Relaxed surfaces of TlBi15O8F32 (P1)

Miller indices refer to the conventional cell with roughly a = 11.9 Å, b = 8.0 Å, c = 8.0 Å, alpha = 94.2°, beta = 90.3°, gamma = 90.7°. A slab's termination, or an adsorbate's site, needn't be the most stable one. Unless it was free, the lattice is the bulk crystal's, which may come from another functional.

A (100) slab (15 Bi, 32 F, 8 O and 1 Tl atoms), relaxed in r2SCAN+rVV10 with the first 24 atoms held:
56
Lattice="7.9831 0 0 0.6441 8.0225 0 0 0 25.8898" pbc="T T F"
F 0.61 4.865 10.854
O 5.69 6.152 10.858
F 4.236 1.019 10.982
F 1.253 1.716 10.955
Bi 7.094 2.826 11.286
Tl 7.638 7.055 11.277
Bi 3.356 3.08 11.39
Bi 3.719 7.047 11.417
F 6.904 0.91 12.658
F 5.158 2.985 12.741
F 3.526 5.127 12.665
F 1.396 6.923 12.707
F 2.922 1.355 13.215
F 1.043 3.276 13.234
F 7.193 5.406 13.225
F 5.205 7.29 13.266
Bi 0.994 1.444 14.649
Bi 1.05 5.268 14.564
Bi 4.772 1.193 14.685
Bi 5.287 5.42 14.686
F 6.864 2.527 14.983
F 3.844 3.384 15.034
F 3.168 6.545 15.016
F 8.126 7.394 15.045
F 1.551 7.175 7.303
F 6.902 1.029 7.372
F 5.398 3.283 7.4
F 3.359 5.183 7.55
F 7.266 6.322 8.491
Bi 5.087 1.537 8.618
Bi 1.361 5.432 8.614
Bi 0.703 0.971 8.71
Bi 5.248 5.223 8.77
F 2.887 2.588 9.121
F 7.736 3.278 9.063
F 4.119 7.381 9.077
O 1.471 7.161 9.936
O 6.819 1.024 9.98
O 5.207 3.289 10.077
F 3.256 5.134 10.125
O 2.881 1.111 15.931
O 1.224 3.259 15.938
O 7.196 5.118 15.94
O 5.529 7.271 15.951
F 0.272 1.012 16.891
F 5.211 1.844 16.906
F 4.569 5.029 16.913
F 1.517 5.883 16.928
Bi 3.021 2.933 17.266
Bi 7.399 3.279 17.258
Bi 7.363 6.923 17.28
Bi 3.702 7.287 17.275
F 2.912 1.146 18.563
F 1.18 3.239 18.578
F 7.236 5.141 18.574
F 5.475 7.225 18.578

A (100) slab (15 Bi, 32 F, 8 O and 1 Tl atoms), relaxed in r2SCAN+rVV10 with the first 24 atoms held:
56
Lattice="7.9831 0 0 0.6441 8.0225 0 0 0 25.8733" pbc="T T F"
F 0.328 0.863 10.861
F 5.283 1.713 10.882
F 4.605 4.907 10.888
F 1.6 5.739 10.879
Bi 3.127 2.846 11.259
Bi 7.407 3.082 11.267
Bi 7.491 6.856 11.262
Bi 3.701 7.079 11.296
F 1.241 2.966 12.638
F 7.486 4.99 12.642
F 3.146 1.021 12.661
F 5.542 6.936 12.675
F 1.421 7.163 13.133
F 6.915 1.141 13.194
F 5.172 3.215 13.183
F 3.336 5.3 13.316
Bi 5.026 1.483 14.552
Bi 1.315 5.366 14.562
Bi 0.76 1.001 14.665
Bi 5.314 5.316 14.66
F 7.308 6.468 14.686
F 2.881 2.551 15.029
F 7.719 3.315 14.965
F 4.158 7.353 14.977
F 2.972 1.064 7.346
F 1.203 3.125 7.335
F 7.265 5.058 7.337
F 5.522 7.14 7.356
Bi 1.111 1.334 8.629
Bi 1.058 5.005 8.623
Bi 4.751 1.003 8.67
Bi 5.4 5.368 8.654
F 6.939 2.408 8.989
F 3.878 3.251 9.012
F 3.247 6.44 9.006
F 8.172 7.253 9.01
O 2.916 1.005 9.981
O 1.265 3.158 9.959
O 7.237 5.005 9.973
O 5.567 7.168 9.995
O 1.617 7.132 15.831
O 6.865 0.999 15.861
F 3.294 5.089 15.936
O 5.216 3.228 15.998
F 0.608 4.885 16.775
O 5.671 6.103 16.801
F 1.264 1.635 16.913
F 4.134 1.014 16.996
Tl 7.532 7.036 17.159
Bi 7.036 2.698 17.256
Bi 3.445 3.128 17.299
Bi 3.36 7.025 17.284
F 3.39 5.17 18.446
F 1.32 7.032 18.432
F 6.689 0.863 18.452
F 5.158 3.051 18.618

A (1-11) slab (45 Bi, 96 F, 24 O and 3 Tl atoms), relaxed in r2SCAN+rVV10 with the first 64 atoms held:
168
Lattice="10.873 0 0 5.3397 13.2477 0 0 0 30.2612" pbc="T T F"
F 5.547 10.782 12.381
F 2.939 4.135 12.458
F 8.398 4.099 12.46
F 11.13 10.465 12.515
O 10.27 12.948 12.862
F 7.787 6.528 13.13
F 13.203 6.526 13.13
F 15.937 13.202 13.158
Bi 2.941 0.577 13.378
Bi 5.495 7.231 13.704
Bi 10.967 7.218 13.671
Bi 8.332 0.618 13.758
F 5.727 4.873 13.918
F 11.143 4.894 13.934
F 8.351 11.489 13.937
F 13.733 11.521 14.03
F 4.227 2.332 14.118
F 6.855 9.026 14.178
F 12.34 9.013 14.195
F 6.908 2.506 14.302
F 4.134 9.047 14.272
F 9.592 9.096 14.289
F 1.463 2.528 14.422
F 9.618 2.482 14.439
Bi 10.634 11.435 14.545
Bi 2.451 4.801 14.834
Bi 7.97 4.911 14.785
Bi 5.259 11.608 14.885
O 6.738 0.011 15.278
O 4.036 6.576 15.336
O 9.462 6.6 15.328
F 4.08 0.084 15.431
O 6.74 13.177 15.4
O 6.733 6.677 15.531
O 12.179 6.684 15.534
O 9.511 0.063 15.579
Bi 5.622 1.853 16.034
Bi 8.244 8.416 16.03
Bi 13.694 8.374 16.009
Tl 11.064 1.773 16.126
F 9.31 10.877 16.458
F 6.602 4.146 16.56
F 3.916 4.203 16.632
F 11.981 4.157 16.56
F 12.088 10.782 16.563
F 9.248 4.28 16.716
F 6.643 10.782 16.678
F 14.795 10.841 16.661
F 7.737 1.815 16.879
F 5.069 8.377 16.935
F 10.457 8.403 16.927
F 2.452 1.735 17.007
Bi 5.235 6.034 17.15
Bi 13.267 12.573 17.104
Bi 10.684 6.084 17.168
Bi 7.897 12.634 17.205
F 5.692 0.134 17.667
F 3.01 6.699 17.746
F 8.423 6.735 17.744
F 5.742 13.065 17.801
O 10.415 2.3 18.148
F 5.209 2.554 18.444
F 7.814 9.126 18.416
F 13.271 9.128 18.415
F 6.561 10.086 7.265
F 7.693 3.704 7.761
F 2.294 3.845 7.766
F 12.254 9.013 7.801
F 10.438 10.733 7.938
O 3.967 9.78 7.969
Bi 13.208 10.983 8.137
Bi 5.533 4.517 8.392
Bi 10.94 4.578 8.441
F 5.649 2.261 8.529
F 11.095 2.342 8.518
Bi 8.3 11.368 8.486
F 8.425 9.062 8.647
F 6.845 6.298 8.82
Bi 5.611 8.972 8.823
F 4.166 6.42 8.914
F 14.797 12.769 8.868
F 12.197 6.416 8.97
F 9.575 6.471 9.024
F 6.726 13.181 8.967
F 12.136 13.137 9.236
F 4.029 0.001 9.351
Bi 2.414 2.32 9.413
Bi 7.742 2.155 9.453
Bi 10.609 8.95 9.454
O 6.609 10.7 9.925
O 4.003 3.982 9.986
O 9.425 4.003 10.006
O 12.233 10.48 10.053
O 6.687 4.033 10.18
O 12.116 4.069 10.196
O 9.393 10.763 10.323
F 14.824 10.748 10.402
Bi 8.215 5.831 10.643
Bi 2.835 5.975 10.602
Bi 5.343 12.518 10.572
F 3.634 8.195 10.922
Tl 10.867 12.412 10.856
F 1.066 1.597 11.168
F 6.444 1.591 11.216
F 9.153 8.201 11.308
F 9.231 1.625 11.358
F 11.934 8.156 11.43
F 6.467 8.258 11.355
F 3.669 1.725 11.476
F 5.011 5.829 11.641
F 7.565 12.491 11.641
F 10.396 5.797 11.689
Bi 10.589 3.436 11.795
Bi 5.128 3.492 11.828
Bi 7.724 10.021 11.794
F 13.027 12.394 11.809
Bi 13.343 9.95 11.852
Bi 8.451 3.22 18.559
Bi 2.927 3.194 18.857
Bi 5.631 9.813 18.867
Bi 11.05 9.86 18.912
F 8.456 0.862 19.214
F 5.749 7.502 19.218
F 11.215 7.51 19.204
F 3.164 0.911 19.27
F 9.719 4.943 19.444
F 4.185 5.1 19.523
F 6.942 5.126 19.453
F 12.413 5.106 19.544
F 7.009 11.544 19.5
F 12.395 11.61 19.553
F 9.672 11.667 19.681
F 15.112 11.692 19.724
Bi 10.645 0.777 19.808
Bi 7.968 7.359 20.066
Bi 13.452 7.441 20.051
Bi 5.332 0.926 20.158
O 1.359 2.622 20.486
O 4.062 9.191 20.61
O 9.509 9.183 20.584
O 6.909 2.62 20.673
O 4.131 2.715 20.829
F 9.547 2.747 20.788
O 6.775 9.186 20.834
O 12.214 9.276 20.808
Tl 5.581 4.459 21.089
Bi 11.239 4.494 21.317
Bi 8.337 10.919 21.368
Bi 13.749 10.872 21.398
F 9.055 0.359 21.742
F 6.647 6.387 21.728
F 4.12 6.725 21.732
F 1.26 0.241 21.773
F 3.891 0.198 21.76
F 12.087 6.745 21.771
F 9.453 6.79 21.833
F 2.385 4.362 22.19
Bi 2.435 1.998 22.269
Bi 5.249 8.613 22.34
Bi 10.665 8.661 22.342
F 10.531 10.905 22.312
F 6.441 0.629 22.416
Bi 7.925 2.113 22.412
F 5.096 10.82 22.393
F 11.213 2.848 22.952
F 6.265 3.742 23.033
F 8.506 9.334 23.036
F 13.917 9.267 23.019

A (010) slab (30 Bi, 64 F, 16 O and 2 Tl atoms), relaxed in r2SCAN+rVV10 with the first 44 atoms held:
112
Lattice="7.9831 0 0 -0.066 11.8882 0 0 0 28.9756" pbc="T T F"
Bi 2.413 7.175 11.447
Tl 6.416 1.17 11.538
Bi 2.497 1.31 11.548
F 4.254 8.552 11.605
F 0.174 2.598 11.686
Bi 6.202 7.139 11.67
F 1.946 4.902 12.091
F 6.02 10.557 12.097
O 4.468 0.74 12.436
F 0.312 6.743 12.782
F 5.971 3.099 13.21
Bi 4.065 4.56 13.212
F 2.048 9.174 13.249
Bi 0.027 10.421 13.197
Bi 4.026 10.519 13.248
Bi 7.811 4.436 13.362
F 2.304 2.536 13.482
O 5.961 5.816 13.518
F 2.002 11.827 13.47
F 3.316 6.742 13.614
F 6.198 8.497 13.551
F 7.371 0.722 13.724
F 7.804 3.083 15.339
F 2.621 4.884 15.252
F 3.884 9.018 15.333
F 6.431 10.801 15.253
O 3.921 11.808 15.316
O -0.013 5.785 15.381
Bi 6.119 7.1 15.443
Bi 2.134 1.237 15.515
F 3.936 2.587 15.625
F -0.047 8.47 15.575
Bi 1.839 7.089 15.679
Bi 5.872 1.131 15.767
F 1.593 10.856 16.017
F 5.642 4.823 16.109
F 3.995 6.699 16.808
F 0.031 0.787 16.873
Bi 3.738 10.366 17.08
Bi 7.755 4.477 17.188
F 1.7 3.042 17.26
Bi 3.55 4.511 17.439
F 5.627 9.005 17.407
Bi 7.455 10.475 17.563
F 3.823 5.404 7.24
F 0.517 3.047 7.349
F 4.531 8.987 7.309
F 7.744 11.433 7.274
O 4.728 0.036 7.388
O 0.701 5.956 7.382
F 4.546 2.693 7.452
F 0.586 8.614 7.465
Bi 2.866 1.274 7.608
Bi 2.487 7.157 7.656
Bi 6.852 7.262 7.675
Bi 6.497 1.246 7.793
F 6.439 4.976 8.116
F 2.414 10.942 8.097
Bi 4.481 10.383 8.941
F 2.531 3.221 8.98
Bi 0.532 4.466 8.967
F 6.508 9.151 9.028
F 1.106 0.992 9.164
F 5.07 6.919 9.155
Bi 4.358 4.677 9.396
O 2.445 5.9 9.439
F 3.754 1.016 9.547
F 2.515 8.561 9.46
Bi 0.323 10.682 9.536
O 6.381 11.826 9.525
F 7.744 6.93 9.59
F 6.301 2.603 9.665
F 6.933 5.001 11.187
F 2.87 10.888 11.158
F 3.961 3.195 11.294
O 4.293 5.861 11.407
F 0.127 9.052 11.361
O 0.291 11.752 11.476
O 1.648 5.76 17.473
O 5.589 11.695 17.51
F 2.95 0.758 17.605
F 1.886 8.436 17.571
F 5.629 2.428 17.743
F 7.018 6.619 17.734
F 6.144 4.69 19.263
F 2.132 10.624 19.322
F 3.297 3.064 19.39
Tl 5.596 0.955 19.525
O 3.48 5.695 19.451
Bi 1.598 6.967 19.492
F 7.462 8.921 19.467
F 4.854 10.284 19.539
O 7.406 11.582 19.536
Bi 1.74 1.329 19.714
F 0.83 4.668 19.681
F 7.341 2.402 19.872
Bi 5.461 7.125 19.89
F 3.437 8.258 20.056
O 3.675 0.654 20.408
F 7.508 6.573 20.771
Bi 7.079 4.282 21.14
Bi 3.414 10.461 21.089
Bi 7.464 10.264 21.242
F 5.311 2.916 21.285
Bi 3.453 4.489 21.255
F 1.548 2.644 21.427
F 1.412 9.076 21.393
O 5.259 5.645 21.502
F 5.662 8.642 21.505
F 1.308 11.796 21.535
F 2.078 6.184 21.655
F 5.653 11.563 21.742

A (101) slab (30 Bi, 64 F, 16 O and 2 Tl atoms), relaxed in r2SCAN+rVV10 with the first 40 atoms held:
112
Lattice="8.0483 0 0 -0.5086 14.3478 0 0 0 27.4034" pbc="T T F"
F 3.618 9.438 11.162
F 3.859 2.324 11.301
Bi 4.322 0.075 11.918
Bi 4.155 7.268 11.923
Bi 5.969 3.229 12.017
Bi 5.842 10.362 11.994
Bi 0.057 0.175 12.132
Tl -0.104 7.39 12.087
Bi 1.447 10.561 12.104
Bi 1.714 3.327 12.163
F 6.08 6.112 12.662
F 2.15 1.114 12.794
F 2.003 8.372 12.784
F 5.631 13.353 12.84
O 7.887 2.314 12.94
F 1.575 5.602 12.92
O 7.696 9.55 12.9
F 1.351 12.725 13.08
F 5.279 1.641 13.563
F 5.09 8.788 13.58
F 4.472 4.091 13.823
F 4.127 11.174 13.846
F -0.112 7.183 14.335
F 0.052 0.066 14.434
O 1.853 3.355 14.453
F 1.545 10.508 14.542
F 7.567 4.525 14.578
F 3.552 6.713 14.58
F 7.287 11.715 14.553
F 3.283 13.953 14.661
Bi 1.565 5.525 15.199
Bi -0.024 2.328 15.258
Bi 3.744 2.446 15.442
Bi 5.02 12.815 15.421
Bi 5.382 5.595 15.453
Bi 3.563 9.54 15.471
Bi 7.627 9.543 15.523
Bi 1.177 12.715 15.465
F 5.884 3.386 16.108
F 5.546 10.462 16.106
F 4.937 6.598 7.361
F 4.86 13.823 7.358
F 0.562 10.168 7.776
F 4.194 2.103 7.877
F 2.095 6.035 7.896
F -0.181 7.417 7.94
O 2 13.173 7.911
F 0.179 0.087 8.009
F 3.838 9.498 8.11
F 7.936 2.844 8.23
Bi 2.316 0.886 8.635
Bi 0.224 12.162 8.739
Bi 6.15 1.175 8.798
Bi 1.674 8.223 8.813
Bi 5.559 8.337 8.813
Bi 3.937 12.408 8.809
Bi 4.096 5.163 8.884
Bi 0.156 5.054 8.964
F 2.054 4.06 9.581
F 6.146 5.998 9.62
F 5.906 10.553 9.622
O 4.132 0.095 9.658
F 5.782 3.427 9.681
O 3.816 7.195 9.671
F 1.954 11.264 9.747
F 6.043 13.337 9.669
O 0.921 6.703 10.311
F 1.055 13.738 10.279
F 0.54 9.286 10.411
F 0.925 1.763 10.564
O 6.205 1.167 11.143
F -0.153 4.337 11.066
F 4.031 4.996 11.134
O 5.961 8.308 11.102
F 3.909 12.242 11.115
F -0.315 11.706 11.185
F 1.804 1.315 16.217
O 3.557 4.557 16.247
O 3.242 11.63 16.241
F 5.676 0.657 16.253
F 5.268 7.842 16.287
F 1.468 8.483 16.327
F 0.81 3.915 16.882
O 0.344 11.105 16.858
F -0.168 13.722 17.018
F 0.178 6.316 17.152
F 2.765 13.763 17.587
F 3.71 2.307 17.737
F 7.227 8.737 17.658
F 3.516 9.44 17.744
O 5.271 12.787 17.709
F 7.586 1.747 17.769
O 5.585 5.61 17.751
F 3.194 6.726 17.827
Bi 3.716 4.563 18.545
Bi 3.445 11.794 18.501
Bi 5.719 0.431 18.606
Tl 7.302 11.8 18.617
Bi 1.221 0.671 18.718
Bi 5.319 7.601 18.681
Bi 0.929 7.882 18.723
Bi 7.533 4.715 18.771
F 5.566 10.692 19.324
F 1.238 12.609 19.304
F 5.571 3.532 19.432
F 1.496 5.555 19.42
O 7.249 6.842 19.511
O 7.016 13.967 19.466
F 0.408 9.9 19.57
F 0.997 2.665 19.675
F 4.037 13.472 19.986
F 4.436 6.167 20.104
